Relaxed crystal structures

Ag3Hg2Al3Te8 (P-4), relaxed in r2SCAN+rVV10:
{"group": "P-4", "cell": {"a": 6.38, "c": 12.31}, "sites": [["Hg", "1a", 0, 0, 0], ["Hg", "1c", 0.5, 0.5, 0], ["Ag", "2g", 0, 0.5, 0.2606], ["Al", "2g", 0, 0.5, 0.7443], ["Ag", "1d", 0.5, 0.5, 0.5], ["Al", "1b", 0, 0, 0.5], ["Te", "4h", 0.2604, 0.2438, 0.1374], ["Te", "4h", 0.7469, 0.2295, 0.3793]]}

BeHgGe2As4 (I-4), relaxed in r2SCAN+rVV10:
{"group": "I-4", "cell": {"a": 5.637, "c": 11.163}, "sites": [["Hg", "2a", 0, 0, 0], ["Ge", "2b", 0, 0, 0.5], ["Be", "2c", 0, 0.5, 0.25], ["Ge", "2d", 0, 0.5, 0.75], ["As", "8g", 0.2493, 0.2754, 0.1351]]}

HgBe3Te4 (P-43m), relaxed in r2SCANh:
{"group": "P-43m", "cell": {"a": 5.881}, "sites": [["Hg", "1a", 0, 0, 0], ["Be", "3c", 0, 0.5, 0.5], ["Te", "4e", 0.269, 0.269, 0.269]]}

HgBe3Te4 (P-4m2), relaxed in r2SCAN+rVV10:
{"group": "P-4m2", "cell": {"a": 4.099, "c": 11.972}, "sites": [["Hg", "1a", 0, 0, 0], ["Be", "2f", 0.5, 0.5, 0.2692], ["Be", "1d", 0, 0, 0.5], ["Te", "2g", 0, 0.5, 0.1574], ["Te", "2g", 0, 0.5, 0.6151]]}

HgBe3Te4 (P-4m2), relaxed in r2SCAN+rVV10:
{"group": "P-4m2", "cell": {"a": 4.097, "c": 24.004}, "sites": [["Te", "1a", 0, 0, 0], ["Hg", "2g", 0, 0.5, 0.078], ["Te", "2f", 0.5, 0.5, 0.1568], ["Be", "2g", 0, 0.5, 0.7874], ["Te", "2e", 0, 0, 0.2704], ["Be", "2g", 0, 0.5, 0.3278], ["Te", "2f", 0.5, 0.5, 0.3852], ["Be", "2g", 0, 0.5, 0.5574], ["Te", "1d", 0, 0, 0.5]]}
